Relaxed surfaces of CaFe3Mn4O12 (Im-3)

Miller indices refer to the conventional cell with roughly a = 7.4 Å. A slab's termination, or an adsorbate's site, needn't be the most stable one. Unless it was free, the lattice is the bulk crystal's, which may come from another functional.

A (110) slab (2 Ca, 6 Fe, 8 Mn and 24 O atoms), relaxed in r2SCAN with the first 16 atoms held:
40
Lattice="6.3225 0 0 -2.1075 5.9609 0 0 0 24.7395" pbc="T T F"
O 1.613 3.33 11.003
Mn 1.054 1.49 11.054
Fe 4.215 1.49 11.054
Fe 0 4.471 11.054
Mn 3.161 4.471 11.054
O -1.613 5.612 11.105
O -0.494 2.017 12.067
O 2.149 5.755 12.067
O 2.066 1.255 12.672
O 3.721 3.595 12.672
O -0.042 4.5 13.03
Ca 0 0 13.635
Mn 3.161 0 13.635
Mn -1.054 2.98 13.635
Fe 2.108 2.98 13.635
O 4.257 1.461 14.24
O 1.616 0.698 7.655
O 4.095 4.205 7.655
O 4.478 1.304 7.789
Fe 6.156 0.117 8.202
Mn 3.108 0.03 8.444
Mn 5.223 3.02 8.444
Ca 2.187 2.924 8.584
O 0.216 4.318 8.913
O 0.021 1.719 9.499
O 2.601 5.368 9.499
O 2.585 0.993 10.132
O 4.14 3.193 10.132
O 0.5 2.455 14.566
O 2.067 4.671 14.566
O 2.053 0.172 15.196
O 4.737 3.968 15.196
Fe 0.308 4.253 15.972
O 5.934 0.275 16.23
Fe 4.363 1.386 16.261
Mn 1.108 1.488 16.281
Mn 3.182 4.421 16.281
O 2.797 2.493 16.537
O -0.103 2.653 17.025
O 1.679 5.174 17.025

A (211) slab (4 Ca, 12 Fe, 16 Mn and 48 O atoms), relaxed in r2SCAN with the first 31 atoms held:
80
Lattice="6.3225 0 0 0 10.3246 0 0 0 27.7627" pbc="T T F"
O 2.602 8.757 11.661
O 2.066 6.125 11.951
O 4.173 0.605 12.216
Mn 1.054 2.581 12.187
Fe 4.215 2.581 12.187
O 4.257 4.557 12.158
Mn 1.054 7.743 12.187
Fe 4.215 7.743 12.187
O 0.042 9.362 12.423
O 5.828 6.73 12.713
O 0.494 4.2 13.063
O 2.602 2.53 13.328
O 0.042 1.568 13.471
Ca 2.108 0 13.677
Mn 5.269 0 13.677
Fe 2.108 5.162 13.677
Mn 5.269 5.162 13.677
O 4.173 8.757 13.884
O 1.613 7.794 14.027
O 3.721 6.125 14.292
O 4.709 3.595 14.641
O 4.173 0.963 14.932
O 0.042 9.719 15.138
Fe 0 2.581 15.168
Mn 3.161 2.581 15.168
O 6.281 5.767 15.197
Fe 0 7.743 15.168
Mn 3.161 7.743 15.168
O 2.149 4.2 15.403
O 1.613 1.568 15.694
O 2.602 9.362 16.043
O 2.157 1.467 7.724
O 6.253 8.972 7.916
Ca 4.129 10.179 7.93
O 3.881 7.866 8.108
Mn 1.023 0.11 8.177
O 5.902 1.037 8.847
O 0.382 3.591 8.811
Fe 2.179 2.922 8.988
Mn 5.198 2.703 9.222
Mn 5.382 7.867 9.165
O 2.298 9.568 9.209
O 3.942 4.086 9.257
O 2.055 5.756 9.346
Fe 2.529 7.575 9.405
O 3.602 1.64 9.896
O 4.678 9.46 10.222
O 0.576 7.601 10.32
O 4.254 6.734 10.417
Mn 3.148 5.144 10.623
Ca 0.147 5.197 10.642
Mn 3.082 0.042 10.724
Fe 5.973 0.378 10.918
O 2.019 3.611 10.916
O 5.823 2.475 11.121
O 1.513 0.899 11.316
O 4.705 7.568 16.23
O 2.182 6.762 16.474
Mn 1.067 5.204 16.627
Ca 4.239 5.204 16.622
O 0.047 3.614 16.83
Mn 0.945 10.301 16.751
Fe 3.907 0.325 16.961
O 3.696 2.532 17.135
O 5.746 0.99 17.316
Fe 1.764 2.518 17.758
O 0.658 8.678 17.845
Fe 2.501 8.121 17.919
O 2.137 0.633 17.992
O 6.24 6.035 17.967
O 2.145 4.497 18.061
Mn 5.325 7.759 18.149
O 4.158 9.196 18.241
Mn 5.259 2.579 18.288
O 3.684 6.822 18.799
O 0.513 2.724 19.232
O 4.71 4.155 19.306
Fe 0.33 4.708 19.377
Mn 3.142 5.183 19.599
O 1.599 5.407 20.485

A (321) slab (6 Ca, 18 Fe, 24 Mn and 72 O atoms, net moment 2 μB), relaxed in r2SCAN with the first 48 atoms held:
120
Lattice="6.3225 0 0 -2.1075 15.7711 0 0 0 27.3995" pbc="T T F"
O 0.494 2.221 11.624
O -0.494 4.772 11.759
O 3.721 6.461 11.815
Fe 2.108 1.127 11.95
Mn 5.269 1.127 11.95
O -0.042 7.434 11.856
Mn 1.054 9.012 11.95
Ca 4.215 9.012 11.95
O 2.149 10.591 12.043
O 4.709 11.563 12.085
O 2.602 13.252 12.14
O 3.721 0.032 12.275
O 4.257 2.671 12.487
O 2.066 4.25 12.581
Fe 2.108 6.196 12.925
Mn 5.269 6.196 12.925
Mn 1.054 14.081 12.925
Fe 4.215 14.081 12.925
O 2.149 8.142 13.27
O -0.042 9.72 13.364
O 0.494 12.36 13.576
O -0.494 14.91 13.711
O 5.828 0.829 13.766
O 2.066 1.801 13.807
Ca 0 3.38 13.901
Mn 3.161 3.38 13.901
Mn -1.054 11.265 13.901
Fe 2.108 11.265 13.901
O 4.257 4.958 13.995
O 0.494 5.93 14.036
O 4.709 7.62 14.091
O 3.721 10.17 14.226
O 4.257 12.81 14.438
O 2.066 14.388 14.532
Mn 1.054 0.563 14.876
Fe 4.215 0.563 14.876
Fe 0 8.449 14.876
Mn 3.161 8.449 14.876
O 4.257 2.509 15.221
O 2.066 4.088 15.315
O 2.602 6.727 15.527
O 1.613 9.278 15.662
O -0.494 10.967 15.717
O 2.066 11.94 15.758
Mn 1.054 5.633 15.852
Fe 4.215 5.633 15.852
Ca 0 13.518 15.852
Mn 3.161 13.518 15.852
O 2.101 10.887 7.643
O 2.473 13.313 7.706
O 4.074 3.056 7.93
O -0.006 5.74 7.882
O 1.73 1.984 8.004
O -0.776 11.31 7.986
Mn 0.916 12.355 7.976
Ca 2.007 4.292 8.187
Fe 3.733 12.013 8.159
Mn 5.213 4.389 8.36
O 0.468 8.701 8.402
O 0.171 13.954 8.675
O 4.242 15.424 8.77
Mn -1.066 9.635 8.918
Mn 3.23 1.776 9.021
Fe 0.394 1.441 9.237
O 0.135 3.467 9.35
Fe 0.087 7.003 9.276
Fe 1.756 9.929 9.255
O 3.93 5.31 9.384
O 4.663 7.899 9.526
O 3.708 10.479 9.7
Ca 2.228 14.615 9.711
Mn 3.095 6.891 9.947
O 4.109 13.067 9.864
Mn -1.005 14.564 9.884
O 1.596 11.952 9.981
O 2.13 0.484 10.065
O 4.789 1.301 10.072
O 1.498 5.862 10.085
O 2.604 3.23 10.318
O 2.217 8.458 10.527
O 0.022 9.966 10.666
Mn 1.007 3.998 10.973
Mn 3.209 11.868 10.998
Fe 3.951 4.303 11.215
Fe 0.269 11.795 11.419
O 0.007 13.71 11.374
O 4.24 15.389 11.469
O 2.604 0.197 15.89
O 4.29 15.105 15.967
O 0.489 1.961 16.111
O -0.556 4.538 16.117
O -0.017 7.109 16.314
Fe 3.919 10.717 16.433
O 4.166 8.814 16.509
Mn 5.233 2.85 16.906
Mn 0.956 10.677 16.93
O 4.214 12.566 17.125
Fe 1.849 3.085 17.183
O 2.078 14.17 17.323
Fe 0.403 0.421 17.637
O 3.694 3.637 17.575
O 4.898 1.07 17.678
Mn 3.241 0.05 17.799
O 1.727 5.259 17.758
Ca 1.926 8.009 17.768
Mn -1.038 7.947 17.895
O 2.569 10.571 17.896
O 0.099 9.443 17.95
O 0.507 12.146 18.122
O 2.067 1.419 18.177
O 0.152 3.339 18.226
O -0.522 14.762 18.27
Fe 2.451 12.544 18.427
O 3.779 7.018 18.458
Mn 3.545 5.215 18.605
Fe 0.108 5.171 18.787
Mn -1.06 13.008 18.766
O 0.146 6.963 18.936
O 4.931 4.902 19.647
O 3.693 12.99 19.671

A (310) slab (5 Ca, 15 Fe, 20 Mn and 60 O atoms, net moment 2 μB), relaxed in r2SCAN with the first 39 atoms held:
100
Lattice="7.3006 0 0 -3.6503 11.5433 0 0 0 27.1273" pbc="T T F"
O -1.433 10.526 11.403
O 1.433 10.526 11.403
O 3.65 6.701 11.563
Fe 0 1.154 12.127
Fe 3.65 1.154 12.127
Mn -1.825 6.926 12.127
Mn 1.825 6.926 12.127
O 0 7.151 12.691
O 2.217 3.326 12.851
O 5.084 3.326 12.851
O 3.65 10.907 12.965
O -2.289 8.534 13.076
O 2.289 8.534 13.076
Ca 0 4.617 13.282
Fe 3.65 4.617 13.282
Mn -1.825 10.389 13.282
Mn 1.825 10.389 13.282
O 2.289 0.701 13.487
O 5.012 0.701 13.487
O 0 9.87 13.598
O 2.217 5.909 13.712
O 5.084 5.909 13.712
O 0 2.084 13.872
Mn 1.825 2.309 14.436
Mn 5.475 2.309 14.436
Fe 0 8.08 14.436
Fe 3.65 8.08 14.436
O 3.65 2.534 15
O -2.217 10.252 15.16
O 2.217 10.252 15.16
O 0 6.29 15.274
O 1.361 3.916 15.385
O 5.939 3.916 15.385
Fe 0 0 15.59
Ca 3.65 0 15.59
Mn -1.825 5.772 15.59
Mn 1.825 5.772 15.59
O -2.289 7.627 15.796
O 2.289 7.627 15.796
Fe 3.65 10.999 7.861
O 0 8.103 7.952
Fe 0 9.884 8.244
O 1.316 0.931 8.261
O 5.985 0.931 8.261
O -1.888 9.819 8.275
O 1.888 9.819 8.275
Mn -1.802 7.875 8.637
Mn 1.802 7.875 8.637
Ca 3.65 2.316 8.827
O -1.797 6.077 8.754
O 1.797 6.077 8.754
O 3.65 7.852 9.023
Fe 0 2.144 9.149
O 0 11.5 9.073
O 1.332 3.584 9.182
O 5.969 3.584 9.182
Fe 0 5.232 9.549
Fe 3.65 5.928 9.688
Mn 1.846 0.003 9.817
Mn 5.455 0.003 9.817
O 0 0.162 10.385
O 3.65 4.089 10.433
O -1.441 8.027 10.638
O 1.441 8.027 10.638
O 2.331 1.692 10.771
O 4.969 1.692 10.771
Mn 1.847 3.513 10.976
Mn 5.454 3.513 10.976
Ca 3.65 9.166 11.103
O 0 2.875 11.246
O -1.27 5.293 11.227
O 1.27 5.293 11.227
Fe 0 9.06 11.403
O 1.38 1.372 15.907
O 5.921 1.372 15.907
O 3.65 5.194 15.954
O 0 8.895 16.261
Fe 0 2.893 16.619
Mn -1.866 9.284 16.874
Mn 1.866 9.284 16.874
Fe 3.65 3.393 16.964
O 3.65 9.416 17.305
O -1.428 5.816 17.449
O 1.428 5.816 17.449
O -1.303 10.857 17.544
O 1.303 10.857 17.544
Fe 0 7.319 17.635
O 3.65 1.594 17.687
O 0 0.613 17.829
Ca 3.65 7.06 17.781
Mn 1.817 1.003 17.918
Mn 5.483 1.003 17.918
O 1.47 2.911 17.979
O 5.83 2.911 17.979
O -1.536 8.237 18.282
O 1.536 8.237 18.282
O 3.65 4.576 18.67
Mn 1.662 4.571 18.819
Mn 5.638 4.571 18.819
O 0 4.777 19.527
